Relaxed crystal structures

LaCuO3 (Pm-3m), relaxed in r2SCAN+U+rVV10:
{"group": "Pm-3m", "cell": {"a": 3.833}, "sites": [["La", "1a", 0, 0, 0], ["Cu", "1b", 0.5, 0.5, 0.5], ["O", "3c", 0, 0.5, 0.5]]}

CuCrO4 (P-1), relaxed in r2SCAN+U+rVV10:
{"group": "P-1", "cell": {"a": 6.3, "b": 6.342, "c": 5.032, "alpha": 79.51, "beta": 52.57, "gamma": 81.04}, "sites": [["Cu", "2i", 0.1478, 0.8125, 0.0581], ["Cr", "2i", 0.2914, 0.2932, 0.0539], ["O", "2i", 0.1056, 0.124, 0.0509], ["O", "2i", 0.61, 0.2102, 0.8272], ["O", "2i", 0.2592, 0.5351, 0.8985], ["O", "2i", 0.1871, 0.2975, 0.4315]]}

CuCrO4 (P-1), relaxed in r2SCAN+U+rVV10:
{"group": "P-1", "cell": {"a": 6.354, "b": 6.071, "c": 5.793, "alpha": 52.16, "beta": 76.78, "gamma": 74.72}, "sites": [["Cu", "2i", 0.7997, 0.0996, 0.1239], ["Cr", "2i", 0.2606, 0.246, 0.1288], ["O", "2i", 0.1087, 0.1335, 1.0193], ["O", "2i", 0.2839, 0.5776, 0.8661], ["O", "2i", 0.5016, 0.0489, 0.2033], ["O", "2i", 0.136, 0.2199, 0.4153]]}

CuCrO4 (P-1), relaxed in r2SCAN+U+rVV10:
{"group": "P-1", "cell": {"a": 6.289, "b": 6.227, "c": 11.921, "alpha": 89.64, "beta": 92.49, "gamma": 75.01}, "sites": [["Cu", "2i", 0.8028, 0.1721, 0.0286], ["Cu", "2i", 0.2597, 0.4021, 0.3486], ["Cu", "2i", 0.6445, 0.0605, 0.2731], ["Cr", "2i", 0.2678, 0.3139, 0.0481], ["Cr", "2i", 0.7225, 0.546, 0.3602], ["Cr", "2i", 0.1852, 0.9166, 0.265], ["O", "2i", 0.1096, 0.15, 0.9925], ["O", "2i", 0.2725, 0.5106, 0.9576], ["O", "2i", 0.5209, 0.1626, 0.0846], ["O", "2i", 0.1555, 0.422, 0.1577], ["O", "2i", 0.5632, 0.3761, 0.3103], ["O", "2i", 0.7224, 0.7427, 0.2678], ["O", "2i", 0.9718, 0.3927, 0.3884], ["O", "2i", 0.6225, 0.6585, 0.4725], ["O", "2i", 0.3469, 0.0793, 0.3182], ["O", "2i", 0.18, 0.7241, 0.3574], ["O", "2i", 0.9328, 0.0686, 0.2298], ["O", "2i", 0.2962, 0.8048, 0.1552]]}

CuCrO4 (P-1), relaxed in r2SCAN+U+rVV10:
{"group": "P-1", "cell": {"a": 4.799, "b": 6.269, "c": 5.556, "alpha": 118.62, "beta": 72.83, "gamma": 92.02}, "sites": [["Cu", "2i", 0.0243, 0.2497, -0.0029], ["Cr", "2i", 0.3531, 0.6944, 0.381], ["O", "2i", 0.2375, 0.8399, 0.2474], ["O", "2i", 0.2473, 0.4241, 0.2648], ["O", "2i", 0.2242, 0.8524, 0.7436], ["O", "2i", 0.2795, 0.343, 0.7351]]}

CuCrO4 (P21), relaxed in r2SCAN+U+rVV10:
{"group": "P2_1", "cell": {"a": 4.772, "b": 10.919, "c": 5.518, "beta": 73.29}, "sites": [["Cu", "2a", 0.2958, 0.124, 0.7884], ["Cu", "2a", 0.2605, 0.8781, 1.071], ["Cr", "2a", 0.6598, 0.1026, 0.1995], ["Cr", "2a", 0.892, 0.9048, 0.6565], ["O", "2a", 0.555, 0.1833, 0.984], ["O", "2a", 0.5626, 0.1722, 0.4746], ["O", "2a", 0.5088, 0.9685, 0.2342], ["O", "2a", 0.53, 0.9258, 0.755], ["O", "2a", 0.9922, 0.8296, 0.8738], ["O", "2a", 0.9851, 0.8313, 0.3828], ["O", "2a", 1.0423, 0.04, 0.6212], ["O", "2a", 1.0201, 0.0786, 0.1022]]}

CuCrO4 (P-1), relaxed in r2SCAN+U+rVV10:
{"group": "P-1", "cell": {"a": 4.763, "b": 11.064, "c": 5.505, "alpha": 79.44, "beta": 73.87, "gamma": 88.6}, "sites": [["Cu", "2i", 0.024, 0.1274, 0.8159], ["Cu", "2i", 0.5072, 0.3775, 0.8988], ["Cr", "2i", 0.3889, 0.0987, 0.2371], ["Cr", "2i", 0.8776, 0.4005, 0.3108], ["O", "2i", 0.2882, 0.1833, -0.0051], ["O", "2i", 0.3024, 0.1667, 0.4878], ["O", "2i", 0.2281, 0.9642, 0.3167], ["O", "2i", 0.2523, 0.9235, 0.8554], ["O", "2i", 0.7659, 0.3279, 0.1207], ["O", "2i", 0.7837, 0.324, 0.613], ["O", "2i", 0.7379, 0.5363, 0.3025], ["O", "2i", 0.7611, 0.5781, 0.801]]}
